Relaxed structures: P213 RhSi(100) on Fm-3m NaBr(100)

4 cells of RhSi(100) on 5 of NaBr(100), with [001] along [01-3]; the film is strained by −0.4% and −0.4% in the plane and +0.7% along its normal. The learned potential PET-MAD placed the film on the substrate, for up to three pairs of terminations. DFT then relaxed up to 6 Å on each side of the interface, with the rest of the substrate held and the rest of the film rigid, and the same atoms of each slab alone.

The interface (35 Br, 35 Na, 40 Rh and 40 Si atoms), relaxed in r2SCAN+rVV10:
150
Lattice="4.165 8.3299 0 -8.3299 4.165 0 0 0 44.8" pbc="T T F"
Br -2.081 2.077 7.135
Br -6.246 6.242 7.135
Br -2.081 6.242 7.135
Br 2.084 6.242 7.135
Br -2.081 10.407 7.135
Na -4.162 4.162 7.264
Na 0.003 4.162 7.264
Na -4.162 8.327 7.264
Na 0.003 8.327 7.264
Na -4.162 12.492 7.264
Na -2.074 2.085 10.126
Na -6.239 6.25 10.126
Na -2.074 6.25 10.126
Na 2.091 6.25 10.126
Na -2.074 10.415 10.126
Br -4.165 4.162 10.163
Br 0 4.162 10.163
Br -4.165 8.327 10.163
Br 0 8.327 10.163
Br -4.165 12.492 10.163
Na 0 0 13.096
Br -2.083 2.083 13.096
Na -4.165 4.165 13.096
Na 0 4.165 13.096
Br -6.247 6.247 13.096
Br -2.083 6.247 13.096
Br 2.083 6.247 13.096
Na -4.165 8.33 13.096
Na 0 8.33 13.096
Br -2.083 10.412 13.096
Br 0 0 16.041
Na -2.083 2.083 16.041
Br -4.165 4.165 16.041
Br 0 4.165 16.041
Na -6.247 6.247 16.041
Na -2.083 6.247 16.041
Na 2.083 6.247 16.041
Br -4.165 8.33 16.041
Br 0 8.33 16.041
Na -2.083 10.412 16.041
Na 0 0 18.986
Br -2.083 2.083 18.986
Na -4.165 4.165 18.986
Na 0 4.165 18.986
Br -6.247 6.247 18.986
Br -2.083 6.247 18.986
Br 2.083 6.247 18.986
Na -4.165 8.33 18.986
Na 0 8.33 18.986
Br -2.083 10.412 18.986
Na -2.074 2.046 21.893
Br -4.133 4.156 21.922
Br -0.052 4.16 21.933
Na -6.276 6.223 21.871
Na 2.019 6.222 21.905
Na -2.1 6.274 21.896
Br -4.178 8.365 21.89
Na -2.046 10.42 21.932
Br -4.189 12.424 21.925
Br -0.005 8.329 21.961
Br -6.309 6.205 24.695
Na -4.312 8.313 24.739
Br -1.966 1.949 24.847
Br -2.217 6.388 24.84
Na -0.107 4.088 24.912
Na -4.151 4.276 24.861
Br 1.909 6.141 24.887
Br -1.929 10.479 24.93
Na -4.117 12.328 24.855
Na 0.021 8.385 24.99
Rh -5.118 2.996 27.614
Rh 1.204 5.182 27.629
Rh -2.986 7.17 27.635
Rh -0.913 0.996 27.668
Si -6.851 4.821 27.739
Si -2.752 2.731 27.757
Si -0.61 6.879 27.803
Si -4.726 8.958 27.781
Si -4.032 5.058 28.311
Si 0.189 3.046 28.371
Si 2.258 7.214 28.426
Si -1.943 9.228 28.381
Rh -1.575 4.755 28.506
Rh -5.748 6.874 28.525
Rh 0.49 8.932 28.509
Rh -3.688 11.037 28.523
Si -0.163 0.505 29.926
Si -4.346 2.566 29.919
Si 1.929 4.657 29.929
Si -2.246 6.717 29.933
Rh -1.835 2.322 29.962
Rh -5.98 4.393 29.951
Rh 0.27 6.469 29.976
Rh -3.883 8.55 29.972
Rh 0.891 2.545 30.821
Si -0.802 4.375 30.81
Rh -3.269 4.616 30.819
Si -4.964 6.456 30.806
Rh 2.975 6.717 30.833
Si 1.284 8.557 30.812
Rh -1.184 8.782 30.832
Si -2.878 10.636 30.803
Rh -0.923 0.86 32.28
Si -2.607 2.681 32.299
Rh -5.092 2.942 32.278
Si -6.767 4.764 32.292
Rh 1.16 5.017 32.28
Si -0.522 6.843 32.302
Rh -3.006 7.097 32.281
Si -4.685 8.926 32.296
Si 0.136 2.947 33.15
Rh -1.562 4.783 33.162
Si -4.029 5.03 33.15
Rh -5.727 6.865 33.162
Si 2.218 7.112 33.15
Rh 0.521 8.948 33.162
Si -1.947 9.194 33.15
Rh -3.644 11.03 33.162
Si -0.137 0.48 34.636
Rh -1.822 2.302 34.603
Si -4.302 2.563 34.636
Rh -5.987 4.384 34.603
Si 1.945 4.645 34.636
Rh 0.26 6.467 34.603
Si -2.22 6.728 34.636
Rh -3.905 8.55 34.603
Rh 0.899 2.552 35.447
Rh -3.266 4.634 35.447
Rh 2.981 6.717 35.447
Rh -1.184 8.799 35.447
Si -0.791 4.374 35.502
Si -4.956 6.456 35.502
Si 1.292 8.539 35.502
Si -2.873 10.621 35.502
Rh -0.898 0.89 36.921
Rh -5.063 2.973 36.921
Rh 1.185 5.055 36.921
Rh -2.98 7.138 36.921
Si -2.59 2.652 37.052
Si -6.755 4.734 37.052
Si -0.508 6.817 37.052
Si -4.673 8.899 37.052
Si 0.078 2.995 37.731
Rh -1.606 4.732 37.712
Si -4.087 5.077 37.731
Rh -5.771 6.814 37.712
Si 2.161 7.16 37.731
Rh 0.476 8.897 37.712
Si -2.004 9.242 37.731
Rh -3.689 10.979 37.712

The strained slab of P213 RhSi(100) alone (40 Rh and 40 Si atoms), relaxed in r2SCAN+rVV10:
80
Lattice="4.165 8.3299 0 -8.3299 4.165 0 0 0 23.04" pbc="T T F"
Rh -0.934 0.932 6.49
Si -2.718 2.701 6.535
Rh -5.099 3.014 6.49
Si -6.883 4.784 6.535
Rh 1.149 5.097 6.49
Si -0.636 6.866 6.535
Rh -3.017 7.179 6.49
Si -4.8 8.949 6.535
Si 0.136 2.989 7.159
Si -4.029 5.071 7.159
Si 2.218 7.153 7.159
Si -1.947 9.236 7.159
Rh -1.611 4.758 7.303
Rh -5.776 6.841 7.303
Rh 0.472 8.923 7.303
Rh -3.693 11.006 7.303
Si -0.175 0.485 8.731
Si -4.34 2.567 8.731
Si 1.908 4.65 8.731
Si -2.257 6.732 8.731
Rh -1.845 2.319 8.765
Rh -6.01 4.402 8.765
Rh 0.237 6.484 8.765
Rh -3.928 8.567 8.765
Rh 0.876 2.544 9.621
Si -0.818 4.386 9.596
Rh -3.289 4.626 9.621
Si -4.983 6.468 9.596
Rh 2.958 6.709 9.621
Si 1.265 8.551 9.596
Rh -1.206 8.791 9.621
Si -2.9 10.633 9.596
Rh -0.943 0.858 11.076
Si -2.622 2.683 11.094
Rh -5.108 2.94 11.076
Si -6.787 4.765 11.094
Rh 1.139 5.023 11.076
Si -0.54 6.848 11.094
Rh -3.026 7.105 11.076
Si -4.705 8.93 11.094
Si 0.115 2.95 11.945
Si -4.05 5.033 11.945
Si 2.198 7.115 11.945
Si -1.967 9.198 11.945
Rh -1.582 4.786 11.957
Rh -5.747 6.869 11.957
Rh 0.5 8.951 11.957
Rh -3.665 11.034 11.957
Si -0.158 0.483 13.431
Rh -1.842 2.305 13.398
Si -4.322 2.566 13.431
Rh -6.007 4.388 13.398
Si 1.925 4.649 13.431
Rh 0.24 6.47 13.398
Si -2.24 6.731 13.431
Rh -3.925 8.553 13.398
Rh 0.879 2.555 14.243
Rh -3.286 4.637 14.243
Rh 2.961 6.72 14.243
Rh -1.204 8.802 14.243
Si -0.811 4.377 14.297
Si -4.976 6.46 14.297
Si 1.271 8.542 14.297
Si -2.894 10.624 14.297
Rh -0.918 0.893 15.716
Rh -5.083 2.976 15.716
Rh 1.165 5.058 15.716
Rh -3 7.141 15.716
Si -2.611 2.655 15.847
Si -6.776 4.737 15.847
Si -0.528 6.82 15.847
Si -4.693 8.902 15.847
Si 0.058 2.998 16.526
Rh -1.627 4.735 16.507
Si -4.107 5.081 16.526
Rh -5.792 6.817 16.507
Si 2.14 7.163 16.526
Rh 0.456 8.9 16.507
Si -2.025 9.246 16.526
Rh -3.709 10.982 16.507
